Relaxed structures from a DFT study of EtSH adsorbed on diamond(100)-(2×1), with one H on each dimer atom

They can include metastable forms and reference structures, such as a clean host or a free molecule. Learned potentials proposed many of the starting structures, and made any amorphous part.

A slab (C130H38S), relaxed in r2SCAN+rVV10 with the first 64 atoms held:
169
Lattice="10.0616 0 0 0 10.0616 0 0 0 29" pbc="T T F"
H 0 0.053 5.001
H 2.515 0.054 5
H 5.031 0.055 5
H 7.546 0.054 5
H 0 2.539 5.028
H 2.516 2.54 5.028
H 5.031 2.541 5.029
H 7.546 2.54 5.028
H 0 5.085 5
H 2.516 5.085 5
H 5.031 5.085 5.001
H 7.546 5.085 5
H 0 7.57 5.028
H 2.517 7.57 5.029
H 5.031 7.57 5.028
H 7.545 7.57 5.029
C 0 0.473 6.012
C 2.515 0.473 6.011
C 5.031 0.474 6.012
C 7.546 0.473 6.011
C 0 2.096 6.029
C 2.515 2.097 6.029
C 5.031 2.097 6.03
C 7.546 2.097 6.029
C 0 5.504 6.012
C 2.515 5.504 6.012
C 5.031 5.504 6.012
C 7.546 5.504 6.012
C 0 7.127 6.03
C 2.516 7.127 6.03
C 5.031 7.127 6.029
C 7.546 7.127 6.03
C 1.258 0.11 6.818
C 3.773 0.11 6.818
C 6.288 0.11 6.818
C 8.804 0.11 6.818
C 1.258 2.446 6.843
C 3.773 2.446 6.844
C 6.289 2.446 6.844
C 8.804 2.446 6.843
C 1.258 5.141 6.818
C 3.773 5.141 6.819
C 6.288 5.141 6.819
C 8.804 5.141 6.818
C 1.258 7.477 6.843
C 3.774 7.477 6.843
C 6.288 7.477 6.843
C 8.804 7.477 6.843
C 1.258 3.808 7.638
C 3.773 3.808 7.638
C 6.289 3.808 7.638
C 8.804 3.808 7.638
C 1.258 8.839 7.638
C 3.773 8.839 7.638
C 6.288 8.839 7.638
C 8.804 8.839 7.638
C 1.258 1.258 7.823
C 3.773 1.258 7.823
C 6.288 1.258 7.823
C 8.804 1.258 7.823
C 1.258 6.289 7.823
C 3.773 6.289 7.824
C 6.288 6.289 7.824
C 8.804 6.289 7.823
C 0 3.808 8.563
C 2.515 3.808 8.563
C 5.031 3.808 8.563
C 7.546 3.808 8.563
C 0 8.839 8.563
C 2.516 8.839 8.563
C 5.031 8.84 8.563
C 7.546 8.839 8.563
C 0 1.261 8.675
C 2.515 1.261 8.675
C 5.031 1.261 8.675
C 7.546 1.261 8.675
C 0 6.292 8.675
C 2.515 6.292 8.675
C 5.031 6.292 8.675
C 7.546 6.292 8.675
C 0 2.556 9.457
C 2.515 2.556 9.457
C 5.031 2.556 9.457
C 7.546 2.556 9.457
C 0 7.587 9.456
C 2.516 7.587 9.456
C 5.031 7.587 9.457
C 7.546 7.587 9.456
C 0 0.009 9.569
C 2.515 0.009 9.569
C 5.031 0.009 9.569
C 7.546 0.009 9.569
C 0 5.039 9.568
C 2.515 5.039 9.569
C 5.031 5.039 9.569
C 7.546 5.039 9.569
C 1.258 2.558 10.308
C 3.773 2.558 10.309
C 6.289 2.558 10.308
C 8.804 2.558 10.308
C 1.258 7.589 10.307
C 3.773 7.589 10.308
C 6.288 7.589 10.308
C 8.804 7.589 10.307
C 1.258 0.009 10.494
C 3.773 0.009 10.495
C 6.288 0.009 10.494
C 8.804 0.009 10.494
C 1.258 5.039 10.494
C 3.773 5.039 10.494
C 6.289 5.039 10.494
C 8.804 5.039 10.494
C 1.258 1.371 11.289
C 3.773 1.371 11.29
C 6.289 1.371 11.29
C 8.804 1.371 11.289
C 1.257 3.707 11.313
C 3.773 3.707 11.314
C 6.289 3.707 11.313
C 8.804 3.707 11.313
C 1.258 6.402 11.287
C 3.773 6.401 11.289
C 6.288 6.402 11.288
C 8.804 6.401 11.288
C 1.258 8.737 11.312
C 3.773 8.738 11.313
C 6.288 8.738 11.312
C 8.804 8.738 11.312
C 0 1.722 12.103
C 2.515 1.722 12.103
C 5.031 1.722 12.103
C 7.546 1.722 12.103
C 0 3.345 12.121
C 2.515 3.345 12.12
C 5.031 3.345 12.12
C 7.546 3.345 12.121
C 0 6.751 12.101
C 2.515 6.751 12.102
C 5.031 6.752 12.103
C 7.546 6.751 12.101
C 0 8.374 12.118
C 2.515 8.374 12.12
C 5.031 8.375 12.119
C 7.546 8.375 12.118
H 0 1.282 13.106
H 2.515 1.281 13.105
H 5.031 1.281 13.105
H 7.547 1.282 13.106
H 2.513 3.764 13.131
H 5.032 3.764 13.131
H 7.548 3.764 13.132
H 10.06 3.766 13.131
H 0.003 6.298 13.097
H 2.515 6.306 13.103
H 5.032 6.31 13.105
H 7.541 6.303 13.101
H 0.003 8.8 13.127
H 2.515 8.795 13.131
H 5.031 8.794 13.131
H 7.542 8.801 13.127
H 8.765 7.603 14.742
H 1.173 7.263 14.981
S 8.936 5.444 15.625
C 9.191 7.249 15.683
C 0.583 7.661 15.807
H 0.671 8.752 15.797
H 8.583 7.663 16.488
H 1.017 7.296 16.74
H 9.407 5.179 16.855

A slab (C130H38S), relaxed in r2SCAN+rVV10 with the first 64 atoms held:
169
Lattice="10.0616 0 0 0 10.0616 0 0 0 29" pbc="T T F"
H 0 0.053 5.001
H 2.515 0.054 5
H 5.031 0.055 5
H 7.546 0.054 5
H 0 2.539 5.028
H 2.516 2.54 5.028
H 5.031 2.541 5.029
H 7.546 2.54 5.028
H 0 5.085 5
H 2.516 5.085 5
H 5.031 5.085 5.001
H 7.546 5.085 5
H 0 7.57 5.028
H 2.517 7.57 5.029
H 5.031 7.57 5.028
H 7.545 7.57 5.029
C 0 0.473 6.012
C 2.515 0.473 6.011
C 5.031 0.474 6.012
C 7.546 0.473 6.011
C 0 2.096 6.029
C 2.515 2.097 6.029
C 5.031 2.097 6.03
C 7.546 2.097 6.029
C 0 5.504 6.012
C 2.515 5.504 6.012
C 5.031 5.504 6.012
C 7.546 5.504 6.012
C 0 7.127 6.03
C 2.516 7.127 6.03
C 5.031 7.127 6.029
C 7.546 7.127 6.03
C 1.258 0.11 6.818
C 3.773 0.11 6.818
C 6.288 0.11 6.818
C 8.804 0.11 6.818
C 1.258 2.446 6.843
C 3.773 2.446 6.844
C 6.289 2.446 6.844
C 8.804 2.446 6.843
C 1.258 5.141 6.818
C 3.773 5.141 6.819
C 6.288 5.141 6.819
C 8.804 5.141 6.818
C 1.258 7.477 6.843
C 3.774 7.477 6.843
C 6.288 7.477 6.843
C 8.804 7.477 6.843
C 1.258 3.808 7.638
C 3.773 3.808 7.638
C 6.289 3.808 7.638
C 8.804 3.808 7.638
C 1.258 8.839 7.638
C 3.773 8.839 7.638
C 6.288 8.839 7.638
C 8.804 8.839 7.638
C 1.258 1.258 7.823
C 3.773 1.258 7.823
C 6.288 1.258 7.823
C 8.804 1.258 7.823
C 1.258 6.289 7.823
C 3.773 6.289 7.824
C 6.288 6.289 7.824
C 8.804 6.289 7.823
C 0 3.808 8.563
C 2.515 3.808 8.563
C 5.031 3.808 8.563
C 7.546 3.808 8.563
C 0 8.84 8.563
C 2.515 8.839 8.563
C 5.031 8.84 8.563
C 7.546 8.839 8.563
C 0 1.261 8.675
C 2.515 1.261 8.675
C 5.031 1.261 8.675
C 7.546 1.261 8.675
C 0 6.292 8.675
C 2.515 6.292 8.675
C 5.031 6.292 8.675
C 7.546 6.292 8.675
C 0 2.556 9.457
C 2.515 2.556 9.457
C 5.031 2.556 9.457
C 7.546 2.556 9.457
C 0 7.587 9.456
C 2.515 7.587 9.457
C 5.031 7.587 9.457
C 7.546 7.587 9.456
C 0 0.009 9.569
C 2.515 0.008 9.569
C 5.031 0.008 9.569
C 7.546 0.008 9.569
C 0 5.039 9.568
C 2.515 5.039 9.569
C 5.031 5.039 9.569
C 7.546 5.039 9.569
C 1.258 2.558 10.308
C 3.773 2.558 10.308
C 6.288 2.558 10.309
C 8.804 2.558 10.309
C 1.257 7.589 10.307
C 3.773 7.589 10.308
C 6.288 7.589 10.308
C 8.804 7.589 10.308
C 1.258 0.009 10.494
C 3.773 0.009 10.494
C 6.288 0.009 10.495
C 8.804 0.009 10.494
C 1.258 5.039 10.494
C 3.773 5.039 10.494
C 6.289 5.039 10.494
C 8.804 5.04 10.494
C 1.258 1.371 11.29
C 3.773 1.371 11.29
C 6.288 1.371 11.29
C 8.804 1.371 11.29
C 1.258 3.707 11.313
C 3.773 3.707 11.313
C 6.288 3.707 11.314
C 8.804 3.707 11.314
C 1.257 6.402 11.288
C 3.773 6.402 11.288
C 6.289 6.402 11.288
C 8.803 6.402 11.289
C 1.258 8.738 11.313
C 3.773 8.737 11.313
C 6.288 8.738 11.313
C 8.803 8.738 11.312
C 0 1.721 12.103
C 2.515 1.721 12.104
C 5.031 1.721 12.104
C 7.546 1.721 12.103
C 0 3.344 12.12
C 2.515 3.344 12.119
C 5.031 3.344 12.12
C 7.546 3.344 12.12
C 0 6.752 12.101
C 2.515 6.753 12.1
C 5.031 6.752 12.101
C 7.546 6.752 12.103
C -0.001 8.376 12.118
C 2.515 8.376 12.12
C 5.031 8.375 12.121
C 7.546 8.375 12.12
H 0.001 1.281 13.106
H 2.516 1.28 13.106
H 5.03 1.28 13.106
H 7.546 1.281 13.105
H 0.001 3.764 13.132
H 2.516 3.762 13.131
H 5.03 3.763 13.132
H 7.546 3.763 13.131
H 2.514 6.304 13.099
H 5.036 6.303 13.101
H 7.546 6.311 13.105
H 10.06 6.306 13.102
H 2.521 8.796 13.131
H 5.028 8.795 13.132
H 7.546 8.794 13.131
H 10.058 8.8 13.128
H 1.211 7.636 14.75
H 3.779 7.12 14.826
H 1.862 5.213 15.067
H 0.261 5.543 15.737
C 1.568 7.258 15.709
C 1.327 5.766 15.842
S 3.31 7.753 15.915
H 1.042 7.811 16.49
H 1.666 5.398 16.81

A slab (C130H38S), relaxed in r2SCAN+rVV10 with the first 64 atoms held:
169
Lattice="10.0616 0 0 0 10.0616 0 0 0 29" pbc="T T F"
H 0 0.053 5.001
H 2.515 0.054 5
H 5.031 0.055 5
H 7.546 0.054 5
H 0 2.539 5.028
H 2.516 2.54 5.028
H 5.031 2.541 5.029
H 7.546 2.54 5.028
H 0 5.085 5
H 2.516 5.085 5
H 5.031 5.085 5.001
H 7.546 5.085 5
H 0 7.57 5.028
H 2.517 7.57 5.029
H 5.031 7.57 5.028
H 7.545 7.57 5.029
C 0 0.473 6.012
C 2.515 0.473 6.011
C 5.031 0.474 6.012
C 7.546 0.473 6.011
C 0 2.096 6.029
C 2.515 2.097 6.029
C 5.031 2.097 6.03
C 7.546 2.097 6.029
C 0 5.504 6.012
C 2.515 5.504 6.012
C 5.031 5.504 6.012
C 7.546 5.504 6.012
C 0 7.127 6.03
C 2.516 7.127 6.03
C 5.031 7.127 6.029
C 7.546 7.127 6.03
C 1.258 0.11 6.818
C 3.773 0.11 6.818
C 6.288 0.11 6.818
C 8.804 0.11 6.818
C 1.258 2.446 6.843
C 3.773 2.446 6.844
C 6.289 2.446 6.844
C 8.804 2.446 6.843
C 1.258 5.141 6.818
C 3.773 5.141 6.819
C 6.288 5.141 6.819
C 8.804 5.141 6.818
C 1.258 7.477 6.843
C 3.774 7.477 6.843
C 6.288 7.477 6.843
C 8.804 7.477 6.843
C 1.258 3.808 7.638
C 3.773 3.808 7.638
C 6.289 3.808 7.638
C 8.804 3.808 7.638
C 1.258 8.839 7.638
C 3.773 8.839 7.638
C 6.288 8.839 7.638
C 8.804 8.839 7.638
C 1.258 1.258 7.823
C 3.773 1.258 7.823
C 6.288 1.258 7.823
C 8.804 1.258 7.823
C 1.258 6.289 7.823
C 3.773 6.289 7.824
C 6.288 6.289 7.824
C 8.804 6.289 7.823
C 0 3.809 8.563
C 2.515 3.809 8.563
C 5.031 3.809 8.563
C 7.546 3.809 8.563
C 0 8.839 8.563
C 2.515 8.839 8.563
C 5.031 8.839 8.563
C 7.546 8.839 8.563
C 0 1.261 8.674
C 2.515 1.261 8.675
C 5.031 1.261 8.675
C 7.546 1.261 8.675
C 0 6.292 8.675
C 2.515 6.292 8.675
C 5.031 6.292 8.676
C 7.546 6.292 8.675
C 0 2.556 9.456
C 2.516 2.556 9.456
C 5.031 2.556 9.456
C 7.546 2.556 9.456
C 0 7.587 9.457
C 2.515 7.587 9.457
C 5.031 7.587 9.457
C 7.546 7.586 9.457
C 0 0.008 9.568
C 2.515 0.008 9.568
C 5.031 0.008 9.569
C 7.546 0.008 9.568
C 0 5.039 9.569
C 2.515 5.039 9.569
C 5.031 5.039 9.569
C 7.546 5.039 9.569
C 1.258 2.558 10.307
C 3.773 2.558 10.308
C 6.288 2.558 10.308
C 8.804 2.558 10.307
C 1.258 7.589 10.309
C 3.773 7.589 10.309
C 6.289 7.589 10.309
C 8.804 7.589 10.308
C 1.258 0.009 10.493
C 3.773 0.009 10.494
C 6.288 0.009 10.494
C 8.804 0.008 10.493
C 1.258 5.04 10.494
C 3.773 5.04 10.495
C 6.289 5.04 10.495
C 8.804 5.04 10.494
C 1.258 1.371 11.287
C 3.773 1.371 11.288
C 6.288 1.371 11.288
C 8.803 1.37 11.287
C 1.258 3.707 11.313
C 3.773 3.707 11.313
C 6.288 3.706 11.314
C 8.803 3.706 11.313
C 1.257 6.402 11.29
C 3.773 6.402 11.29
C 6.289 6.402 11.29
C 8.804 6.402 11.29
C 1.257 8.738 11.314
C 3.773 8.738 11.313
C 6.289 8.738 11.314
C 8.803 8.737 11.313
C 0 1.72 12.098
C 2.516 1.721 12.101
C 5.031 1.721 12.102
C 7.546 1.72 12.101
C 0 3.343 12.119
C 2.516 3.343 12.119
C 5.031 3.343 12.12
C 7.546 3.342 12.12
C 0 6.753 12.103
C 2.515 6.752 12.103
C 5.031 6.752 12.103
C 7.546 6.753 12.103
C 2.516 8.375 12.119
C 5.031 8.375 12.12
C 7.547 8.376 12.121
C 10.061 8.375 12.12
H 2.518 1.278 13.102
H 5.031 1.279 13.104
H 7.544 1.27 13.1
H 10.06 1.27 13.096
H 2.517 3.763 13.131
H 5.03 3.763 13.131
H 7.546 3.762 13.132
H 10.06 3.765 13.13
H -0.001 6.313 13.106
H 2.515 6.312 13.105
H 5.031 6.312 13.105
H 7.547 6.313 13.106
H 2.518 8.793 13.132
H 5.032 8.794 13.131
H 7.551 8.795 13.132
H 10.051 8.793 13.133
H 1.141 0.026 14.684
H 8.928 1.467 15.021
H 1.222 2.511 15.065
C 0.925 0.458 15.664
H 2.671 1.725 15.698
C 1.588 1.813 15.822
S 9.181 0.494 15.912
H 1.283 9.814 16.416
H 1.383 2.238 16.805

A slab (C130H38S), relaxed in r2SCAN+rVV10 with the first 64 atoms held:
169
Lattice="10.0616 0 0 0 10.0616 0 0 0 29" pbc="T T F"
H 0 0.053 5.001
H 2.515 0.054 5
H 5.031 0.055 5
H 7.546 0.054 5
H 0 2.539 5.028
H 2.516 2.54 5.028
H 5.031 2.541 5.029
H 7.546 2.54 5.028
H 0 5.085 5
H 2.516 5.085 5
H 5.031 5.085 5.001
H 7.546 5.085 5
H 0 7.57 5.028
H 2.517 7.57 5.029
H 5.031 7.57 5.028
H 7.545 7.57 5.029
C 0 0.473 6.012
C 2.515 0.473 6.011
C 5.031 0.474 6.012
C 7.546 0.473 6.011
C 0 2.096 6.029
C 2.515 2.097 6.029
C 5.031 2.097 6.03
C 7.546 2.097 6.029
C 0 5.504 6.012
C 2.515 5.504 6.012
C 5.031 5.504 6.012
C 7.546 5.504 6.012
C 0 7.127 6.03
C 2.516 7.127 6.03
C 5.031 7.127 6.029
C 7.546 7.127 6.03
C 1.258 0.11 6.818
C 3.773 0.11 6.818
C 6.288 0.11 6.818
C 8.804 0.11 6.818
C 1.258 2.446 6.843
C 3.773 2.446 6.844
C 6.289 2.446 6.844
C 8.804 2.446 6.843
C 1.258 5.141 6.818
C 3.773 5.141 6.819
C 6.288 5.141 6.819
C 8.804 5.141 6.818
C 1.258 7.477 6.843
C 3.774 7.477 6.843
C 6.288 7.477 6.843
C 8.804 7.477 6.843
C 1.258 3.808 7.638
C 3.773 3.808 7.638
C 6.289 3.808 7.638
C 8.804 3.808 7.638
C 1.258 8.839 7.638
C 3.773 8.839 7.638
C 6.288 8.839 7.638
C 8.804 8.839 7.638
C 1.258 1.258 7.823
C 3.773 1.258 7.823
C 6.288 1.258 7.823
C 8.804 1.258 7.823
C 1.258 6.289 7.823
C 3.773 6.289 7.824
C 6.288 6.289 7.824
C 8.804 6.289 7.823
C 0 3.808 8.563
C 2.515 3.809 8.563
C 5.031 3.808 8.563
C 7.546 3.809 8.563
C 0 8.839 8.563
C 2.515 8.839 8.563
C 5.031 8.839 8.563
C 7.546 8.839 8.563
C 0 1.261 8.675
C 2.515 1.261 8.675
C 5.031 1.261 8.675
C 7.546 1.261 8.675
C 0 6.292 8.675
C 2.515 6.292 8.675
C 5.031 6.292 8.675
C 7.546 6.292 8.675
C 0 2.556 9.457
C 2.515 2.556 9.457
C 5.031 2.556 9.457
C 7.546 2.555 9.457
C 0 7.587 9.456
C 2.515 7.587 9.456
C 5.031 7.587 9.457
C 7.546 7.587 9.457
C 0 0.008 9.569
C 2.515 0.008 9.568
C 5.031 0.009 9.568
C 7.546 0.008 9.569
C 0 5.039 9.569
C 2.515 5.039 9.569
C 5.031 5.039 9.569
C 7.546 5.039 9.569
C 1.258 2.558 10.308
C 3.773 2.558 10.308
C 6.289 2.558 10.308
C 8.804 2.558 10.308
C 1.257 7.589 10.308
C 3.773 7.589 10.307
C 6.289 7.589 10.308
C 8.804 7.589 10.308
C 1.258 0.009 10.494
C 3.773 0.009 10.493
C 6.289 0.009 10.494
C 8.804 0.009 10.494
C 1.258 5.04 10.494
C 3.773 5.04 10.494
C 6.289 5.04 10.495
C 8.804 5.04 10.494
C 1.257 1.371 11.289
C 3.774 1.371 11.289
C 6.289 1.371 11.289
C 8.804 1.371 11.289
C 1.257 3.707 11.313
C 3.773 3.707 11.313
C 6.289 3.707 11.313
C 8.804 3.707 11.313
C 1.257 6.402 11.289
C 3.774 6.402 11.289
C 6.289 6.402 11.29
C 8.804 6.402 11.288
C 1.257 8.738 11.312
C 3.774 8.738 11.311
C 6.289 8.738 11.313
C 8.804 8.738 11.313
C 0 1.72 12.104
C 2.516 1.722 12.1
C 5.031 1.721 12.103
C 7.547 1.721 12.103
C 0 3.343 12.12
C 2.515 3.344 12.119
C 5.031 3.344 12.12
C 7.546 3.344 12.12
C -0.001 6.752 12.102
C 2.516 6.752 12.101
C 5.031 6.753 12.103
C 7.546 6.753 12.103
C 0 8.376 12.12
C 2.516 8.375 12.116
C 5.031 8.376 12.119
C 7.547 8.376 12.12
H 0 1.278 13.106
H 2.517 1.283 13.104
H 5.031 1.281 13.105
H 7.548 1.28 13.105
H 0 3.763 13.132
H 2.515 3.763 13.131
H 5.031 3.763 13.131
H 7.547 3.763 13.131
H 2.518 6.309 13.103
H 5.03 6.312 13.106
H 7.547 6.312 13.105
H 10.058 6.306 13.102
H 2.517 8.799 13.125
H 5.033 8.798 13.129
H 7.549 8.795 13.131
H 10.059 8.801 13.13
H 1.198 7.529 14.738
H 1.981 0.009 14.89
H 3.651 7.997 15.072
C 1.587 7.861 15.702
H 3.204 6.437 15.767
C 3.057 7.517 15.853
S 1.214 9.633 15.904
H 0.989 7.377 16.477
H 3.44 7.845 16.819
